Relaxed point defects in Mg4B6O13 (I-43m)

Each is one defect in a periodic cell, named by the atoms that it adds and removes. Nearby atoms may have rearranged, and its site needn't be the most stable one. Unless it was free, the lattice is the bulk crystal's, which may come from another functional.

Mg in place of one O atom (B24Mg17O51, charge +3, atomic moments summing to 0.5 μB), loosely relaxed in r2SCAN:
92
Lattice="-7.4797 -7.4797 0 -7.4797 0 -7.4797 0 -7.4797 -7.4797" pbc="T T T"
Mg -8.665 -8.666 -13.789
Mg -13.836 -13.836 -13.251
Mg -10.034 -12.345 -12.313
Mg -12.344 -10.034 -12.313
O -8.505 -8.505 -11.835
O -11.218 -11.218 -11.159
B -7.482 -9.368 -11.19
B -9.367 -7.482 -11.191
B -5.584 -7.575 -11.071
B -7.576 -5.584 -11.071
O -6.467 -8.504 -10.516
O -8.505 -6.467 -10.516
O -8.106 -10.2 -10.154
O -10.201 -8.106 -10.156
O -4.828 -6.85 -10.149
O -6.852 -4.827 -10.149
Mg -12.36 -12.36 -9.999
Mg -10.065 -10.065 -9.997
B -7.49 -11.195 -9.286
B -11.195 -7.489 -9.285
B -3.766 -7.508 -9.309
B -7.509 -3.766 -9.309
Mg -8.806 -13.791 -8.612
Mg -13.791 -8.807 -8.611
O -8.531 -11.85 -8.486
O -6.448 -10.558 -8.473
Mg -6.339 -8.612 -8.538
O -4.381 -8.558 -8.507
O -11.85 -8.531 -8.487
O -3.193 -6.46 -8.497
O -10.557 -6.447 -8.474
Mg -8.611 -6.34 -8.537
O -8.558 -4.381 -8.506
O -6.46 -3.195 -8.498
O -4.828 -4.828 -8.061
O -10.135 -10.135 -8.019
B -5.564 -11.162 -7.47
B -11.162 -5.564 -7.471
B -9.364 -11.25 -7.436
B -11.251 -9.364 -7.436
B -3.724 -9.328 -7.428
O -7.509 -7.511 -7.394
B -3.799 -5.64 -7.432
B -5.64 -3.799 -7.432
B -9.328 -3.724 -7.428
O -2.703 -4.837 -6.865
O -4.837 -2.703 -6.864
O -4.768 -10.166 -6.801
O -10.167 -4.768 -6.801
O -6.378 -11.922 -6.48
O -11.923 -6.379 -6.481
O -3.121 -8.49 -6.374
O -4.403 -6.429 -6.361
O -6.429 -4.403 -6.361
O -8.49 -3.122 -6.374
O -8.553 -10.696 -6.318
Mg -8.706 -8.706 -6.308
O -10.696 -8.553 -6.318
Mg -6.355 -6.355 -6.25
B -7.41 -11.271 -5.617
B -11.272 -7.41 -5.617
B -3.748 -7.444 -5.542
B -7.444 -3.748 -5.541
Mg -2.486 -4.838 -4.951
Mg -4.837 -2.486 -4.95
O -6.833 -10.243 -4.765
O -10.243 -6.834 -4.765
O -0.465 -5.017 -4.848
O -5.016 -0.465 -4.847
O -4.767 -8.083 -4.681
O -2.687 -6.798 -4.728
O -8.083 -4.768 -4.682
O -6.797 -2.686 -4.728
O -8.543 -8.543 -4.358
O -6.418 -6.418 -4.289
O -3.65 -3.652 -3.827
B -7.496 -9.38 -3.73
B -9.38 -7.495 -3.73
B -5.637 -7.496 -3.681
B -7.496 -5.637 -3.681
O -6.447 -8.555 -3.075
O -8.555 -6.447 -3.075
Mg -4.806 -4.806 -2.837
O -0.634 -2.73 -2.682
O -2.732 -0.634 -2.684
O -4.879 -6.815 -2.524
O -6.814 -4.879 -2.523
Mg -2.573 -2.572 -2.523
Mg -6.087 -6.086 -0.985
O -4.72 -4.719 -0.726
O -2.638 -2.637 -0.559
O -7.323 -7.323 -0.035

Mg in place of one O atom (B24Mg17O51, charge +1, atomic moments summing to 0.4 μB), loosely relaxed in r2SCAN:
92
Lattice="-7.4797 -7.4797 0 -7.4797 0 -7.4797 0 -7.4797 -7.4797" pbc="T T T"
O -14.681 -14.678 -14.902
Mg -8.638 -8.639 -13.846
Mg -13.823 -13.823 -13.267
Mg -10.033 -12.335 -12.325
Mg -12.335 -10.034 -12.325
O -8.559 -8.559 -11.845
O -11.213 -11.213 -11.155
B -7.497 -9.358 -11.194
B -9.358 -7.497 -11.195
B -5.833 -7.31 -11.111
B -7.311 -5.834 -11.111
O -6.502 -8.495 -10.546
O -8.496 -6.502 -10.546
O -8.121 -10.213 -10.147
O -10.214 -8.122 -10.148
O -4.901 -6.819 -10.108
O -6.82 -4.901 -10.109
Mg -12.35 -12.349 -9.962
Mg -10.068 -10.068 -9.969
B -7.503 -11.203 -9.281
B -11.203 -7.503 -9.281
B -3.82 -7.481 -9.344
B -7.481 -3.821 -9.344
Mg -8.793 -13.907 -8.556
Mg -13.909 -8.793 -8.555
Mg -6.332 -8.604 -8.599
Mg -8.604 -6.333 -8.599
O -8.544 -11.871 -8.484
O -6.455 -10.552 -8.476
O -11.872 -8.543 -8.484
O -4.383 -8.544 -8.504
O -10.552 -6.454 -8.478
O -3.211 -6.426 -8.536
O -8.544 -4.384 -8.503
O -6.425 -3.212 -8.537
O -10.143 -10.142 -7.982
O -4.801 -4.802 -8.031
B -5.561 -11.15 -7.473
B -11.15 -5.561 -7.474
B -9.362 -11.281 -7.41
B -11.282 -9.362 -7.41
B -3.72 -9.32 -7.436
O -7.526 -7.526 -7.409
B -3.787 -5.642 -7.426
B -5.642 -3.788 -7.427
B -9.32 -3.72 -7.436
O -4.767 -10.154 -6.811
O -2.694 -4.86 -6.823
O -10.155 -4.767 -6.811
O -4.861 -2.695 -6.824
O -6.329 -11.893 -6.472
O -11.893 -6.33 -6.473
O -3.128 -8.518 -6.355
O -4.409 -6.454 -6.38
O -6.454 -4.41 -6.38
O -8.518 -3.129 -6.355
O -8.545 -10.729 -6.296
Mg -8.736 -8.735 -6.304
O -10.729 -8.545 -6.295
Mg -6.362 -6.362 -6.254
B -7.378 -11.317 -5.593
B -11.317 -7.378 -5.593
B -3.746 -7.454 -5.544
B -7.454 -3.746 -5.544
Mg -2.368 -4.846 -4.898
Mg -4.847 -2.368 -4.898
O -6.814 -10.234 -4.777
O -10.233 -6.814 -4.778
O -0.372 -5.053 -4.848
O -5.052 -0.372 -4.847
O -4.778 -8.089 -4.686
O -2.706 -6.8 -4.721
O -8.088 -4.78 -4.687
O -6.802 -2.705 -4.722
O -8.548 -8.548 -4.351
O -6.436 -6.437 -4.291
O -3.626 -3.626 -3.829
B -7.482 -9.4 -3.734
B -9.4 -7.482 -3.734
B -5.645 -7.511 -3.678
B -7.51 -5.645 -3.678
O -6.437 -8.577 -3.072
O -8.577 -6.438 -3.072
Mg -4.793 -4.792 -2.853
O -0.622 -2.79 -2.728
O -2.79 -0.622 -2.73
O -4.867 -6.812 -2.544
O -6.812 -4.867 -2.544
Mg -2.538 -2.538 -2.525
Mg -6.057 -6.059 -1.002
O -4.694 -4.694 -0.747
O -2.663 -2.663 -0.575

Mg in place of one B atom (B23Mg17O52, charge -1), loosely relaxed in r2SCAN:
92
Lattice="-7.4797 -7.4797 0 -7.4797 0 -7.4797 0 -7.4797 -7.4797" pbc="T T T"
Mg -8.563 -8.696 -13.894
Mg -13.766 -13.954 -13.733
Mg -10.066 -12.323 -12.44
Mg -12.414 -9.986 -12.231
O -8.5 -8.437 -11.963
O -6.475 -6.384 -11.781
B -7.546 -9.348 -11.322
O -11.267 -11.267 -11.191
B -9.348 -7.478 -11.22
B -5.685 -7.478 -11.22
B -7.546 -5.609 -11.116
O -6.473 -8.572 -10.661
O -8.502 -6.521 -10.477
O -8.265 -10.219 -10.412
O -10.197 -8.223 -10.264
Mg -12.396 -12.46 -10.094
O -4.872 -6.932 -10.116
O -6.854 -4.784 -10.09
Mg -10.134 -10.153 -10.004
B -7.576 -11.088 -9.44
B -11.149 -7.581 -9.351
B -3.742 -7.522 -9.343
B -7.472 -3.689 -9.338
O -6.7 -10.324 -8.666
Mg -13.781 -8.603 -8.721
Mg -6.283 -8.485 -8.709
Mg -8.627 -13.738 -8.585
O -8.617 -11.778 -8.613
O -3.127 -6.418 -8.595
O -8.551 -4.306 -8.573
O -11.841 -8.609 -8.527
O -4.337 -8.543 -8.476
O -10.43 -6.674 -8.477
Mg -8.562 -6.258 -8.547
O -6.443 -3.063 -8.49
O -4.773 -4.748 -8.155
O -10.146 -10.126 -8.05
B -11.118 -5.699 -7.611
B -9.354 -11.217 -7.48
Mg -5.61 -11.22 -7.481
O -14.916 -7.512 -7.531
B -3.745 -5.597 -7.529
B -9.342 -3.738 -7.48
B -5.608 -3.738 -7.48
B -11.224 -9.361 -7.432
B -3.642 -9.259 -7.351
O -7.436 -7.448 -7.434
O -10.075 -4.874 -6.92
O -2.667 -4.83 -6.914
O -4.773 -2.728 -6.805
O -4.519 -10.033 -6.588
O -2.952 -8.286 -6.483
O -11.819 -6.412 -6.487
O -6.443 -4.414 -6.469
Mg -8.629 -8.696 -6.376
O -10.609 -8.537 -6.366
O -4.364 -6.349 -6.434
O -8.549 -3.169 -6.389
O -6.704 -12.114 -6.297
O -8.618 -10.655 -6.346
Mg -6.304 -6.355 -6.243
B -11.223 -7.432 -5.619
B -3.67 -7.376 -5.612
B -7.471 -3.786 -5.622
B -7.577 -11.347 -5.521
Mg -2.652 -4.806 -4.962
O -6.853 -2.692 -4.869
Mg -4.913 -2.498 -4.865
O -6.879 -10.224 -4.806
O -4.742 -8.036 -4.834
O -10.199 -6.811 -4.754
O -8.087 -4.853 -4.8
O -4.874 -0.543 -4.848
O -2.716 -6.736 -4.699
O -0.783 -4.736 -4.546
O -8.498 -8.491 -4.408
O -6.345 -6.373 -4.288
B -7.474 -9.356 -3.786
O -3.782 -3.694 -3.771
B -9.349 -7.477 -3.74
B -5.533 -7.477 -3.741
B -7.474 -5.601 -3.696
O -6.343 -8.585 -3.196
O -8.5 -6.463 -3.073
Mg -4.935 -4.968 -2.729
O -6.879 -4.734 -2.674
O -0.608 -2.622 -2.681
O -2.717 -0.667 -2.726
O -4.743 -6.918 -2.647
Mg -2.588 -2.635 -2.521
O -4.51 -4.92 -0.895
O -2.599 -2.604 -0.561

B in place of one O atom (B25Mg16O51, charge +1), loosely relaxed in r2SCAN:
92
Lattice="-7.4797 -7.4797 0 -7.4797 0 -7.4797 0 -7.4797 -7.4797" pbc="T T T"
Mg -13.699 -13.7 -14.157
Mg -8.584 -8.582 -13.723
Mg -10.078 -12.401 -12.377
Mg -12.403 -10.075 -12.382
O -8.04 -8.039 -11.641
B -7.003 -7.003 -11.645
O -11.239 -11.234 -11.229
B -5.488 -7.705 -11.243
B -7.705 -5.493 -11.238
B -7.272 -9.447 -11.127
B -9.45 -7.27 -11.128
O -6.087 -8.911 -10.521
O -8.916 -6.087 -10.521
O -8.109 -10.139 -10.204
O -10.142 -8.106 -10.204
O -4.784 -6.893 -10.223
O -6.898 -4.786 -10.218
Mg -10.09 -10.089 -10.066
Mg -12.411 -12.41 -10.05
B -7.488 -11.241 -9.35
B -3.723 -7.471 -9.352
B -7.473 -3.721 -9.35
B -11.244 -7.487 -9.349
Mg -8.672 -13.831 -8.674
Mg -13.828 -8.674 -8.676
O -8.547 -11.865 -8.571
Mg -6.259 -8.686 -8.554
O -11.865 -8.549 -8.572
O -3.126 -6.388 -8.559
Mg -8.683 -6.261 -8.552
O -6.391 -3.124 -8.556
O -6.463 -10.628 -8.495
O -4.336 -8.495 -8.495
O -10.627 -6.462 -8.496
O -8.497 -4.336 -8.494
O -10.197 -10.196 -8.155
O -4.822 -4.817 -8.085
B -9.354 -11.206 -7.506
B -11.208 -9.354 -7.506
B -3.722 -9.372 -7.499
O -7.451 -7.456 -7.521
B -3.732 -5.602 -7.485
B -9.374 -3.722 -7.499
B -5.603 -3.726 -7.483
B -5.651 -11.225 -7.436
B -11.223 -5.65 -7.435
O -4.804 -10.179 -6.866
O -10.18 -4.801 -6.862
O -2.686 -4.775 -6.86
O -4.775 -2.684 -6.854
O -8.508 -10.529 -6.518
O -10.528 -8.508 -6.519
O -6.46 -11.833 -6.352
O -3.073 -8.588 -6.426
O -11.833 -6.46 -6.351
O -4.335 -6.446 -6.429
Mg -6.288 -6.286 -6.368
O -6.446 -4.33 -6.425
O -8.591 -3.072 -6.425
Mg -8.594 -8.595 -6.317
B -7.539 -11.148 -5.609
B -11.146 -7.541 -5.61
B -3.728 -7.526 -5.643
B -7.528 -3.724 -5.641
O -2.617 -6.919 -4.874
Mg -2.667 -4.932 -4.903
Mg -4.927 -2.675 -4.897
O -6.917 -2.614 -4.871
O -6.869 -10.112 -4.809
O -4.763 -8.118 -4.799
O -10.11 -6.87 -4.81
O -8.119 -4.761 -4.799
O -0.767 -4.609 -4.773
O -4.604 -0.772 -4.772
O -8.537 -8.537 -4.358
O -6.41 -6.408 -4.41
B -5.597 -7.461 -3.769
B -7.462 -5.595 -3.768
B -7.473 -9.321 -3.738
B -9.319 -7.472 -3.737
O -3.769 -3.782 -3.734
O -6.42 -8.493 -3.129
O -8.493 -6.417 -3.128
O -4.76 -6.83 -2.724
O -6.831 -4.757 -2.723
O -0.608 -2.644 -2.656
O -2.643 -0.603 -2.655
Mg -2.576 -2.57 -2.649
Mg -4.888 -4.886 -2.527
O -2.74 -2.739 -0.688
O -4.897 -4.898 -0.544
O -7.466 -7.471 -0.013

B in place of one O atom (B25Mg16O51, charge +3), loosely relaxed in r2SCAN:
92
Lattice="-7.4797 -7.4797 0 -7.4797 0 -7.4797 0 -7.4797 -7.4797" pbc="T T T"
Mg -13.808 -13.787 -13.872
Mg -8.666 -8.641 -13.943
Mg -10.042 -12.382 -12.397
Mg -12.374 -10.031 -12.393
O -8.315 -8.317 -11.916
O -11.206 -11.211 -11.258
B -7.507 -9.505 -11.29
B -7.419 -7.264 -11.271
B -7.458 -5.511 -11.29
B -9.58 -7.447 -11.184
B -5.269 -7.637 -11.067
O -6.507 -8.242 -10.556
O -8.5 -6.564 -10.49
O -6.809 -4.822 -10.261
O -8.123 -10.121 -10.234
O -10.243 -8.184 -10.233
O -4.679 -6.784 -10.213
Mg -12.342 -12.297 -10.054
Mg -10.099 -10.131 -10.019
B -7.474 -11.228 -9.356
B -7.465 -3.724 -9.385
B -11.289 -7.491 -9.332
B -3.613 -7.466 -9.294
Mg -8.579 -13.751 -8.678
Mg -13.81 -8.66 -8.678
O -8.554 -11.798 -8.576
O -6.431 -10.574 -8.569
O -8.51 -4.354 -8.572
O -6.392 -3.144 -8.597
Mg -6.28 -8.646 -8.452
O -11.873 -8.533 -8.526
O -4.336 -8.494 -8.548
O -10.605 -6.46 -8.544
O -3.039 -6.426 -8.502
Mg -8.673 -6.279 -8.467
O -10.157 -10.126 -8.098
O -4.762 -4.803 -8.131
B -9.35 -11.192 -7.491
B -5.602 -11.214 -7.501
B -11.234 -9.344 -7.49
B -3.729 -9.334 -7.473
B -11.22 -5.605 -7.494
B -3.713 -5.596 -7.482
B -5.593 -3.756 -7.519
B -9.326 -3.731 -7.495
O -7.478 -7.466 -7.432
O -4.815 -10.129 -6.883
O -10.125 -4.816 -6.888
O -2.676 -4.764 -6.865
O -4.802 -2.692 -6.889
O -6.409 -4.374 -6.454
O -6.429 -11.852 -6.445
O -8.525 -10.576 -6.441
O -10.616 -8.542 -6.406
O -3.118 -8.513 -6.394
O -11.858 -6.418 -6.403
O -4.361 -6.404 -6.436
O -8.495 -3.102 -6.43
Mg -8.655 -8.636 -6.309
Mg -6.308 -6.318 -6.283
B -7.47 -11.179 -5.651
B -7.458 -3.782 -5.654
B -11.164 -7.454 -5.64
B -3.792 -7.457 -5.622
Mg -4.83 -2.643 -4.984
Mg -2.601 -4.835 -4.948
O -6.845 -10.171 -4.818
O -4.818 -8.08 -4.812
O -10.163 -6.858 -4.799
O -8.091 -4.777 -4.812
O -0.64 -4.803 -4.816
O -6.787 -2.69 -4.772
O -4.816 -0.629 -4.761
O -2.735 -6.793 -4.738
O -8.525 -8.531 -4.379
O -6.415 -6.398 -4.354
B -7.47 -9.344 -3.764
B -7.476 -5.602 -3.751
B -9.314 -7.478 -3.746
B -5.63 -7.471 -3.741
O -3.729 -3.723 -3.746
O -6.428 -8.535 -3.133
O -8.531 -6.407 -3.135
O -4.814 -6.852 -2.676
O -6.86 -4.771 -2.693
O -0.611 -2.702 -2.72
O -2.646 -0.629 -2.677
Mg -4.906 -4.899 -2.603
Mg -2.552 -2.591 -2.57
O -4.782 -4.784 -0.637
O -2.658 -2.655 -0.606
O -7.468 -7.474 -0.032

B in place of one O atom (B25Mg16O51, charge +5), loosely relaxed in r2SCAN:
92
Lattice="-7.4797 -7.4797 0 -7.4797 0 -7.4797 0 -7.4797 -7.4797" pbc="T T T"
Mg -13.667 -13.66 -14.402
Mg -8.672 -8.679 -14.244
Mg -10.047 -12.377 -12.406
Mg -12.383 -10.051 -12.399
O -8.405 -8.388 -11.75
B -7.7 -9.779 -11.361
B -9.79 -7.714 -11.378
O -11.184 -11.188 -11.267
B -5.219 -7.628 -11.042
B -7.603 -5.208 -11.029
B -7.611 -7.607 -10.887
O -6.452 -8.185 -10.491
O -8.136 -6.438 -10.463
O -8.198 -10.222 -10.219
O -10.219 -8.192 -10.223
O -4.642 -6.74 -10.233
O -6.722 -4.604 -10.231
Mg -12.267 -12.282 -10.07
Mg -10.182 -10.177 -9.939
B -7.485 -11.287 -9.313
B -11.284 -7.483 -9.316
B -3.602 -7.441 -9.305
B -7.44 -3.588 -9.299
Mg -8.618 -13.776 -8.732
Mg -13.77 -8.607 -8.737
O -6.457 -10.579 -8.564
O -4.324 -8.489 -8.582
O -10.577 -6.456 -8.568
O -8.484 -4.328 -8.583
O -8.534 -11.844 -8.502
O -11.837 -8.538 -8.51
O -3.054 -6.403 -8.506
O -6.419 -3.034 -8.484
Mg -6.24 -8.667 -8.332
Mg -8.662 -6.246 -8.327
O -4.752 -4.741 -8.157
O -10.121 -10.127 -8.04
B -5.612 -11.189 -7.504
B -3.724 -9.328 -7.511
B -11.191 -5.614 -7.507
B -3.737 -5.576 -7.501
B -9.326 -3.728 -7.515
B -5.58 -3.724 -7.496
B -9.354 -11.227 -7.437
B -11.219 -9.352 -7.44
O -7.485 -7.499 -7.408
O -4.814 -10.114 -6.916
O -10.113 -4.819 -6.922
O -2.708 -4.782 -6.843
O -4.774 -2.702 -6.842
O -4.404 -6.417 -6.492
O -6.412 -4.393 -6.481
O -6.423 -11.813 -6.427
O -8.557 -10.634 -6.357
O -10.622 -8.545 -6.37
O -3.108 -8.498 -6.447
O -11.82 -6.426 -6.433
O -8.506 -3.113 -6.443
Mg -8.671 -8.676 -6.31
Mg -6.342 -6.33 -6.277
B -3.836 -7.464 -5.716
B -7.469 -3.833 -5.711
B -7.448 -11.17 -5.624
B -11.168 -7.447 -5.632
Mg -2.609 -4.828 -4.941
Mg -4.837 -2.625 -4.944
O -6.852 -10.172 -4.793
O -4.802 -8.085 -4.845
O -10.181 -6.846 -4.789
O -2.73 -6.831 -4.791
O -0.575 -4.867 -4.755
O -8.085 -4.804 -4.842
O -6.84 -2.725 -4.793
O -4.859 -0.591 -4.763
O -8.52 -8.513 -4.39
O -6.386 -6.384 -4.354
B -7.472 -9.309 -3.765
B -9.315 -7.466 -3.764
B -5.615 -7.467 -3.767
B -7.468 -5.614 -3.763
O -3.726 -3.723 -3.735
O -6.404 -8.523 -3.169
O -8.525 -6.403 -3.165
O -4.789 -6.872 -2.685
O -6.867 -4.786 -2.684
O -0.607 -2.621 -2.674
O -2.632 -0.604 -2.676
Mg -4.901 -4.909 -2.625
Mg -2.558 -2.558 -2.604
O -4.83 -4.829 -0.627
O -2.638 -2.639 -0.625
O -7.446 -7.448 -0.15

B in place of one O atom (B25Mg16O51, charge -1), loosely relaxed in r2SCAN:
92
Lattice="-7.4797 -7.4797 0 -7.4797 0 -7.4797 0 -7.4797 -7.4797" pbc="T T T"
Mg -13.868 -13.867 -13.992
Mg -8.422 -8.419 -13.65
Mg -10.096 -12.402 -12.379
Mg -12.404 -10.094 -12.382
B -6.976 -6.974 -11.976
O -8.215 -8.214 -11.591
O -11.259 -11.255 -11.201
B -5.597 -7.66 -11.249
B -7.663 -5.595 -11.248
B -7.373 -9.397 -11.112
B -9.398 -7.373 -11.114
O -6.152 -8.89 -10.527
O -8.893 -6.152 -10.527
O -8.14 -10.18 -10.161
O -10.182 -8.138 -10.162
O -4.808 -6.901 -10.188
O -6.903 -4.808 -10.187
Mg -12.452 -12.452 -10.035
Mg -10.103 -10.102 -10.045
B -3.742 -7.467 -9.357
B -7.47 -3.74 -9.357
B -7.504 -11.249 -9.333
B -11.249 -7.501 -9.333
Mg -8.681 -13.845 -8.721
Mg -13.845 -8.682 -8.72
O -8.565 -11.887 -8.552
Mg -6.26 -8.678 -8.587
O -11.886 -8.564 -8.553
O -3.131 -6.38 -8.561
Mg -8.676 -6.26 -8.587
O -6.381 -3.133 -8.562
O -6.472 -10.632 -8.483
O -4.333 -8.5 -8.486
O -10.632 -6.47 -8.482
O -8.501 -4.333 -8.484
O -10.222 -10.22 -8.13
O -4.824 -4.822 -8.064
B -9.364 -11.23 -7.484
B -11.232 -9.363 -7.484
B -3.702 -9.364 -7.483
O -7.464 -7.466 -7.507
B -3.732 -5.615 -7.47
B -9.366 -3.701 -7.481
B -5.615 -3.73 -7.469
B -5.646 -11.245 -7.427
B -11.246 -5.644 -7.426
O -4.798 -10.172 -6.852
O -10.175 -4.794 -6.849
O -2.694 -4.793 -6.826
O -4.795 -2.692 -6.824
O -8.51 -10.549 -6.514
O -10.553 -8.509 -6.512
O -6.448 -11.863 -6.356
O -3.038 -8.584 -6.421
O -4.34 -6.471 -6.433
O -11.863 -6.447 -6.356
Mg -6.29 -6.286 -6.375
O -6.472 -4.335 -6.433
O -8.584 -3.035 -6.419
Mg -8.618 -8.615 -6.323
B -7.532 -11.185 -5.599
B -11.188 -7.531 -5.596
B -3.705 -7.542 -5.631
B -7.542 -3.702 -5.628
O -6.865 -10.108 -4.83
O -4.771 -8.138 -4.81
O -10.109 -6.863 -4.829
O -2.658 -6.934 -4.822
Mg -2.63 -4.968 -4.846
O -8.139 -4.769 -4.811
O -6.931 -2.656 -4.82
Mg -4.963 -2.632 -4.843
O -0.765 -4.568 -4.705
O -4.568 -0.766 -4.702
O -8.546 -8.544 -4.366
O -6.411 -6.409 -4.418
B -7.473 -9.334 -3.754
B -9.336 -7.472 -3.754
B -5.593 -7.471 -3.78
B -7.472 -5.591 -3.78
O -3.78 -3.785 -3.718
O -6.417 -8.505 -3.161
O -8.507 -6.415 -3.162
O -4.772 -6.847 -2.718
O -6.849 -4.771 -2.718
O -0.596 -2.647 -2.661
O -2.649 -0.594 -2.662
Mg -2.569 -2.567 -2.642
Mg -4.901 -4.9 -2.522
O -2.736 -2.736 -0.684
O -4.847 -4.846 -0.566
O -7.519 -7.519 -0.265

B in place of one O atom (B25Mg16O51, charge -3), loosely relaxed in r2SCAN:
92
Lattice="-7.4797 -7.4797 0 -7.4797 0 -7.4797 0 -7.4797 -7.4797" pbc="T T T"
Mg -13.735 -13.733 -14.048
Mg -8.413 -8.414 -13.67
Mg -10.169 -12.406 -12.339
Mg -12.407 -10.168 -12.338
B -6.425 -6.426 -11.973
O -8.558 -8.558 -11.718
B -5.536 -7.554 -11.264
B -7.553 -5.536 -11.265
O -11.157 -11.157 -11.179
B -7.461 -9.379 -11.187
B -9.378 -7.461 -11.186
O -6.31 -8.736 -10.614
O -8.733 -6.31 -10.613
Mg -12.606 -12.606 -10.501
O -8.106 -10.204 -10.144
Mg -10.041 -10.041 -10.093
O -10.204 -8.106 -10.143
O -4.807 -6.989 -10.009
O -6.988 -4.802 -10.014
B -7.463 -11.22 -9.342
B -11.222 -7.464 -9.342
B -3.711 -7.5 -9.279
B -7.501 -3.709 -9.28
Mg -8.654 -13.796 -8.688
Mg -13.797 -8.654 -8.689
Mg -6.229 -8.576 -8.708
Mg -8.58 -6.23 -8.706
O -6.376 -10.575 -8.571
O -10.578 -6.376 -8.571
O -8.504 -11.855 -8.512
O -11.856 -8.506 -8.514
O -3.083 -6.437 -8.48
O -6.438 -3.083 -8.48
O -4.313 -8.561 -8.447
O -8.56 -4.315 -8.447
O -10.204 -10.204 -8.171
O -4.826 -4.826 -8.129
B -9.367 -11.198 -7.491
B -11.199 -9.367 -7.492
O -7.443 -7.443 -7.528
B -3.752 -5.595 -7.497
B -5.597 -3.752 -7.498
B -5.656 -11.195 -7.441
B -3.707 -9.38 -7.43
B -11.197 -5.655 -7.44
B -9.379 -3.708 -7.431
O -4.789 -10.189 -6.808
O -10.189 -4.789 -6.809
O -2.713 -4.761 -6.837
O -4.762 -2.712 -6.838
O -6.573 -11.762 -6.494
O -8.578 -10.502 -6.483
O -10.503 -8.576 -6.484
O -11.763 -6.57 -6.491
O -3.04 -8.569 -6.406
O -4.359 -6.455 -6.433
Mg -6.286 -6.286 -6.376
O -6.456 -4.359 -6.434
O -8.569 -3.04 -6.407
Mg -8.579 -8.577 -6.306
B -7.563 -11.15 -5.611
B -11.149 -7.561 -5.61
B -3.72 -7.533 -5.626
B -7.534 -3.721 -5.628
Mg -2.625 -4.949 -4.864
Mg -4.95 -2.622 -4.864
O -6.88 -10.078 -4.837
O -4.789 -8.149 -4.812
O -10.076 -6.878 -4.838
O -2.707 -6.895 -4.81
O -8.149 -4.789 -4.812
O -6.897 -2.707 -4.812
O -0.783 -4.517 -4.677
O -4.513 -0.783 -4.673
O -6.436 -6.436 -4.42
O -8.532 -8.532 -4.344
B -5.598 -7.485 -3.777
B -7.485 -5.597 -3.777
B -7.476 -9.333 -3.732
B -9.333 -7.475 -3.732
O -3.776 -3.773 -3.693
O -6.409 -8.518 -3.135
O -8.517 -6.409 -3.134
O -4.793 -6.837 -2.715
O -6.836 -4.792 -2.715
Mg -2.571 -2.569 -2.594
O -0.609 -2.629 -2.634
O -2.631 -0.607 -2.635
Mg -4.894 -4.894 -2.496
O -2.74 -2.74 -0.633
O -4.861 -4.86 -0.539
O -7.479 -7.478 -0.244

B in place of one O atom (B25Mg16O51, charge +2, atomic moments summing to 0.8 μB), loosely relaxed in r2SCAN:
92
Lattice="-7.4797 -7.4797 0 -7.4797 0 -7.4797 0 -7.4797 -7.4797" pbc="T T T"
Mg -13.679 -13.679 -14.29
Mg -8.598 -8.598 -13.833
Mg -10.063 -12.394 -12.373
Mg -12.393 -10.062 -12.374
O -8.095 -8.094 -11.825
B -7.122 -7.122 -11.67
O -11.226 -11.226 -11.23
B -5.458 -7.699 -11.173
B -7.7 -5.458 -11.171
B -7.241 -9.533 -11.127
B -9.534 -7.239 -11.127
O -6.177 -8.804 -10.483
O -8.806 -6.176 -10.481
O -8.108 -10.161 -10.22
O -10.162 -8.107 -10.221
O -4.791 -6.871 -10.222
O -6.872 -4.791 -10.22
Mg -12.382 -12.382 -10.064
Mg -10.085 -10.084 -10.066
B -7.483 -11.252 -9.338
B -11.252 -7.483 -9.337
B -3.711 -7.472 -9.344
B -7.473 -3.711 -9.343
Mg -8.674 -13.814 -8.69
Mg -13.814 -8.674 -8.69
O -8.543 -11.856 -8.556
O -11.856 -8.544 -8.557
O -3.123 -6.392 -8.567
O -6.393 -3.123 -8.567
O -6.456 -10.614 -8.504
Mg -6.266 -8.672 -8.486
O -4.334 -8.496 -8.502
O -10.613 -6.455 -8.504
Mg -8.671 -6.267 -8.484
O -8.496 -4.335 -8.5
O -10.168 -10.168 -8.142
O -4.81 -4.808 -8.119
B -9.357 -11.21 -7.504
B -11.211 -9.357 -7.504
B -3.714 -9.342 -7.476
O -7.466 -7.469 -7.467
B -3.746 -5.602 -7.502
B -9.343 -3.713 -7.475
B -5.603 -3.745 -7.501
B -5.627 -11.204 -7.449
B -11.205 -5.627 -7.449
O -4.798 -10.153 -6.861
O -10.154 -4.796 -6.861
O -2.7 -4.776 -6.877
O -4.776 -2.699 -6.876
O -8.528 -10.567 -6.472
O -10.567 -8.527 -6.472
O -6.441 -11.832 -6.377
O -3.075 -8.537 -6.401
O -11.832 -6.441 -6.377
O -4.363 -6.434 -6.449
O -6.435 -4.361 -6.448
O -8.539 -3.075 -6.401
Mg -8.624 -8.624 -6.313
Mg -6.308 -6.306 -6.325
B -7.51 -11.172 -5.615
B -11.172 -7.51 -5.616
B -3.76 -7.484 -5.633
B -7.485 -3.759 -5.632
Mg -2.658 -4.851 -4.948
Mg -4.85 -2.659 -4.947
O -6.87 -10.145 -4.801
O -4.786 -8.101 -4.803
O -10.145 -6.87 -4.801
O -2.712 -6.816 -4.805
O -8.101 -4.785 -4.802
O -0.716 -4.708 -4.788
O -6.815 -2.711 -4.805
O -4.707 -0.717 -4.788
O -8.541 -8.54 -4.364
O -6.406 -6.405 -4.378
B -5.61 -7.468 -3.755
B -7.469 -5.609 -3.755
B -7.481 -9.332 -3.745
B -9.333 -7.48 -3.744
O -3.748 -3.748 -3.732
O -6.424 -8.515 -3.135
O -8.515 -6.424 -3.135
O -4.781 -6.844 -2.696
O -6.843 -4.78 -2.696
O -0.617 -2.669 -2.675
O -2.669 -0.616 -2.675
Mg -4.89 -4.891 -2.563
Mg -2.574 -2.573 -2.595
O -4.862 -4.861 -0.571
O -2.688 -2.688 -0.632
O -7.467 -7.466 -0.064
